Relaxed structures from a DFT study of the reaction H(g) + H* → H2(g) (abstraction by a radical) at a surface P atom on H-covered In0.5Ga0.5P(001)-2×2

They can include metastable forms and reference structures, such as a clean host or a free molecule. Learned potentials proposed many of the starting structures, and made any amorphous part.

A slab (Ga12H16In12P32), relaxed in r2SCAN+rVV10 with the first 28 atoms held:
72
Lattice="11.3226 0 0 0 11.3226 0 0 0 25" pbc="T T F"
H 0.646 0.646 6
H 6.308 0.646 6
H 2.184 2.184 6
H 7.846 2.184 6
H 5.015 5.015 6
H 10.676 5.015 6
H 0.646 6.308 6
H 6.308 6.308 6
H 2.184 7.846 6
H 7.846 7.846 6
H 5.015 10.676 6
H 10.676 10.676 6
P 1.415 1.415 6.929
P 7.077 1.415 6.929
P 4.246 4.246 6.929
P 9.907 4.246 6.929
P 1.415 7.077 6.929
P 7.077 7.077 6.929
P 4.246 9.907 6.929
P 9.907 9.907 6.929
Ga 2.831 0 8.344
In 8.492 0 8.344
Ga 0 2.831 8.344
Ga 5.661 2.831 8.344
In 2.831 5.661 8.344
Ga 8.492 5.661 8.344
In 0 8.492 8.344
In 5.661 8.492 8.344
P 4.237 1.457 9.665
P 1.404 4.133 9.734
P 7.236 4.103 9.65
P 9.934 1.563 9.807
P 9.798 7.073 9.77
P 4.153 7.18 9.824
P 7.117 9.904 9.848
P 1.48 10.014 9.767
Ga 0.035 0.098 10.993
Ga 2.857 2.813 11.007
In 5.746 5.634 10.991
Ga 8.57 8.59 11.083
In 5.695 0.086 11.332
Ga 8.55 2.889 11.287
In 0.005 5.629 11.265
In 2.847 8.63 11.44
P 1.502 1.393 12.284
P 4.221 4.173 12.339
P 7.147 7.23 12.337
P 9.963 10.028 12.294
P 7.182 1.576 12.83
P 9.841 4.242 12.791
P 1.474 7.01 12.895
P 4.384 9.926 12.99
Ga 5.465 2.982 13.936
Ga 3.141 5.579 13.9
Ga 5.818 8.282 13.941
Ga 8.752 11.301 13.885
In 0.097 2.637 13.99
In 2.859 0.295 14.141
In 8.462 5.968 14.078
In 11.123 8.597 14.074
P 7.712 9.368 15.021
P 2.25 3.682 15.138
P 6.306 4.954 15.082
P 4.797 6.583 15.27
P 0.692 10.711 15.286
P 10.343 0.852 15.451
P 3.865 2.174 15.51
P 9.243 7.845 15.627
H 7.322 9.836 16.299
H 6.512 4.583 16.431
H 1.96 4.092 16.462
H 0.927 10.38 16.641

A slab (Ga12H15In12P32, net moment 1 μB), relaxed in r2SCAN+rVV10 with the first 28 atoms held:
71
Lattice="11.3226 0 0 0 11.3226 0 0 0 25" pbc="T T F"
H 0.646 0.646 6
H 6.308 0.646 6
H 2.184 2.184 6
H 7.846 2.184 6
H 5.015 5.015 6
H 10.676 5.015 6
H 0.646 6.308 6
H 6.308 6.308 6
H 2.184 7.846 6
H 7.846 7.846 6
H 5.015 10.676 6
H 10.676 10.676 6
P 1.415 1.415 6.929
P 7.077 1.415 6.929
P 4.246 4.246 6.929
P 9.907 4.246 6.929
P 1.415 7.077 6.929
P 7.077 7.077 6.929
P 4.246 9.907 6.929
P 9.907 9.907 6.929
Ga 2.831 0 8.344
In 8.492 0 8.344
Ga 0 2.831 8.344
Ga 5.661 2.831 8.344
In 2.831 5.661 8.344
Ga 8.492 5.661 8.344
In 0 8.492 8.344
In 5.661 8.492 8.344
P 4.235 1.455 9.66
P 1.401 4.133 9.731
P 7.232 4.107 9.657
P 9.931 1.565 9.808
P 9.799 7.073 9.765
P 4.159 7.174 9.826
P 7.114 9.908 9.846
P 1.482 10.012 9.769
Ga 0.034 0.097 10.99
Ga 2.851 2.807 11.001
In 5.744 5.633 11.014
Ga 8.573 8.595 11.074
In 5.698 0.096 11.332
Ga 8.548 2.891 11.294
In 11.318 5.624 11.264
In 2.852 8.622 11.438
P 1.499 1.392 12.28
P 4.217 4.148 12.336
P 7.168 7.237 12.333
P 9.965 10.027 12.289
P 7.18 1.578 12.839
P 9.834 4.248 12.8
P 1.469 7.005 12.891
P 4.383 9.932 12.988
Ga 3.091 5.525 13.882
Ga 5.871 8.343 13.927
Ga 8.761 11.312 13.875
In 0.086 2.633 13.984
Ga 5.476 3.001 13.97
In 2.855 0.3 14.139
In 8.442 5.96 14.11
In 11.121 8.595 14.07
P 7.739 9.384 15.033
P 6.331 4.928 15.121
P 4.88 6.499 15.101
P 2.235 3.659 15.151
P 0.693 10.707 15.279
P 10.344 0.848 15.45
P 3.856 2.164 15.52
P 9.253 7.85 15.632
H 7.33 9.85 16.305
H 1.947 4.093 16.466
H 0.928 10.381 16.635

A slab (Ga12H17In12P32, net moment 1 μB), relaxed in r2SCAN+rVV10 with the first 28 atoms held:
73
Lattice="11.3226 0 0 0 11.3226 0 0 0 27.5" pbc="T T F"
H 0.646 0.646 6
H 6.308 0.646 6
H 2.184 2.184 6
H 7.846 2.184 6
H 5.015 5.015 6
H 10.676 5.015 6
H 0.646 6.308 6
H 6.308 6.308 6
H 2.184 7.846 6
H 7.846 7.846 6
H 5.015 10.676 6
H 10.676 10.676 6
P 1.415 1.415 6.929
P 7.077 1.415 6.929
P 4.246 4.246 6.929
P 9.907 4.246 6.929
P 1.415 7.077 6.929
P 7.077 7.077 6.929
P 4.246 9.907 6.929
P 9.907 9.907 6.929
Ga 2.831 0 8.344
In 8.492 0 8.344
Ga 0 2.831 8.344
Ga 5.661 2.831 8.344
In 2.831 5.661 8.344
Ga 8.492 5.661 8.344
In 0 8.492 8.344
In 5.661 8.492 8.344
P 7.217 4.122 9.637
P 4.235 1.461 9.659
P 1.401 4.138 9.729
P 9.935 1.551 9.783
P 9.792 7.084 9.764
P 1.482 10.01 9.763
P 4.187 7.162 9.855
P 7.119 9.881 9.87
Ga 0.043 0.104 10.981
Ga 2.864 2.832 10.999
In 5.828 5.676 11.076
Ga 8.574 8.569 11.127
Ga 8.54 2.891 11.216
In 5.681 0.082 11.323
In 11.303 5.629 11.251
In 2.829 8.612 11.437
P 1.512 1.399 12.265
P 4.205 4.223 12.33
P 9.936 10.078 12.286
P 7.324 7.15 12.517
P 9.791 4.22 12.695
P 7.145 1.632 12.778
P 1.41 7.033 12.909
P 4.377 9.911 12.975
Ga 8.726 0.099 13.828
In 0.074 2.684 13.918
Ga 5.432 3.021 13.921
Ga 3.108 5.616 13.899
Ga 5.837 8.285 13.93
In 2.843 0.29 14.125
In 11.033 8.629 14.075
In 8.599 5.802 14.432
P 7.631 9.579 15.009
P 2.223 3.698 15.113
P 6.243 4.971 15.145
P 4.769 6.626 15.271
P 0.632 10.756 15.277
P 10.317 0.925 15.417
P 3.831 2.187 15.492
H 9.767 5.267 15.651
P 9.122 8.154 15.733
H 7.131 10.082 16.236
H 1.904 4.085 16.436
H 6.316 4.55 16.493
H 0.856 10.445 16.639
